Relaxed structures: In0.75Ga0.25As/AlAs on In0.3Ga0.7As(110)

Each layer is strained to the substrate's lattice, and an alloy is one quasirandom cell.

Bulk In0.75Ga0.25As, strained in its (110) plane (16 As, 4 Ga and 12 In atoms), relaxed in r2SCAN+rVV10:
32
Lattice="8.177 0 0 0 11.564 0 0 0 8.6693" pbc="T T T"
As 2.049 9.934 0.97
In 4.063 0.002 1.068
As 2.055 4.276 1.086
As 6.123 4.306 1.084
In 0.018 5.849 1.063
In 4.073 5.851 1.064
As 6.131 10.026 1.088
In 0.028 11.553 1.064
As 0.008 1.411 3.253
In 2.067 2.946 3.311
In 6.104 2.945 3.315
In 2.061 8.692 3.297
In 6.116 8.681 3.31
As 4.073 1.319 3.367
As 0.003 7.141 3.359
As 4.085 7.11 3.352
In 0.025 0.017 5.436
As 2.043 4.479 5.419
As 6.133 4.506 5.435
Ga 0.016 5.842 5.432
Ga 4.073 5.834 5.433
As 6.04 10.183 5.42
Ga 4.065 11.561 5.442
As 2.136 10.09 5.518
As 4.089 1.353 7.476
In 2.069 2.954 7.529
In 6.106 2.961 7.536
As 0.091 7.225 7.469
As 4.001 7.195 7.48
Ga 2.064 8.657 7.52
In 6.119 8.683 7.531
As 8.175 1.444 7.584

A superlattice of the two layers (32 Al, 64 As, 8 Ga and 24 In atoms), relaxed in r2SCAN:
128
Lattice="8.177 0 0 0 11.564 0 0 0 33.1842" pbc="T T T"
As 2.047 4.201 1.006
As 6.126 4.187 1.033
As 6.129 9.981 1.027
In -0.001 0.007 1.057
In 4.086 0.014 1.117
In 4.09 5.781 1.059
In 8.172 5.78 1.102
As 2.045 9.977 1.064
As 0.002 1.383 3.274
In 2.064 2.922 3.283
In 6.103 2.917 3.328
In 2.063 8.648 3.331
In 6.11 8.642 3.276
As 4.074 1.296 3.42
As 4.085 7.048 3.35
As -0.001 7.094 3.38
As 2.04 4.437 5.416
As 6.04 10.127 5.409
As 6.133 4.473 5.451
Ga 0.016 5.811 5.46
Ga 4.07 5.797 5.451
In 0.023 11.536 5.451
Ga 4.067 11.514 5.476
As 2.136 10.041 5.551
As 4.091 1.309 7.508
In 2.068 2.911 7.535
As 0.09 7.182 7.503
As 4.002 7.151 7.507
In 6.119 8.643 7.54
As 8.173 1.397 7.604
In 6.107 2.921 7.55
Ga 2.064 8.611 7.553
As 2.051 9.893 9.669
As 2.058 4.229 9.772
As 6.122 4.258 9.775
In 0.017 5.8 9.766
In 4.075 5.808 9.767
As 6.131 9.981 9.775
In 0.028 11.512 9.765
In 4.065 11.524 9.771
As 0.01 1.361 11.966
In 2.066 2.906 12.006
In 6.106 2.898 12.009
In 2.062 8.648 11.991
In 6.116 8.636 12.003
As 4.072 1.274 12.072
As 0.005 7.094 12.064
As 4.085 7.062 12.065
As 2.042 4.426 14.126
As 6.136 4.454 14.13
Ga 0.018 5.807 14.146
As 6.042 10.127 14.124
Ga 4.073 5.793 14.157
As 2.136 10.037 14.213
In 0.025 11.544 14.165
Ga 4.068 11.518 14.151
As 4.09 1.295 16.206
As 4.003 7.126 16.239
As 0.093 7.162 16.212
Ga 2.067 8.631 16.237
As -0.001 1.383 16.345
In 2.068 2.928 16.265
In 6.11 2.932 16.252
In 6.12 8.65 16.26
Al 0.018 5.827 18.29
Al 4.074 5.822 18.321
As 2.047 10.104 18.252
Al 0.021 11.544 18.325
Al 4.073 11.543 18.275
As 2.049 4.436 18.406
As 6.131 4.467 18.375
As 6.135 10.196 18.382
As 4.083 1.492 20.241
As 0.007 1.492 20.279
Al 2.044 2.91 20.317
Al 6.135 2.914 20.283
As 0 7.293 20.274
As 4.091 7.3 20.288
Al 2.045 8.7 20.276
Al 6.135 8.704 20.318
Al 4.09 0.036 22.245
Al 0 0.035 22.268
As 2.046 4.39 22.284
As 6.133 4.38 22.268
Al -0.001 5.807 22.252
Al 4.091 5.808 22.258
As 2.044 10.181 22.252
As 6.134 10.181 22.287
As 0.001 1.503 24.247
As 4.088 1.5 24.236
As 0 7.281 24.234
As 4.089 7.281 24.238
Al 2.045 8.705 24.236
Al 2.045 2.923 24.26
Al 6.132 2.921 24.254
Al 6.132 8.704 24.256
Al 0 0.03 26.221
Al 4.088 0.03 26.22
As 2.045 4.394 26.236
As 6.132 4.393 26.233
Al 0 5.815 26.222
Al 4.088 5.815 26.221
As 2.044 10.17 26.225
As 6.133 10.173 26.235
As 0 1.503 28.195
As 4.087 1.5 28.204
Al 2.044 2.922 28.213
Al 6.132 2.923 28.214
As -0.001 7.283 28.205
As 4.088 7.284 28.2
Al 2.044 8.703 28.214
Al 6.132 8.703 28.214
Al -0.001 0.022 30.164
Al 4.087 0.021 30.183
As 2.044 4.399 30.192
As 6.131 4.398 30.198
Al -0.001 5.808 30.185
Al 4.087 5.809 30.176
As 2.042 10.176 30.2
As 6.133 10.179 30.191
As 4.087 1.518 32.131
As 8.176 1.523 32.097
Al 2.043 2.894 32.141
As 4.088 7.318 32.112
As 8.175 7.307 32.134
Al 6.131 2.895 32.153
Al 2.041 8.687 32.17
Al 6.133 8.687 32.151
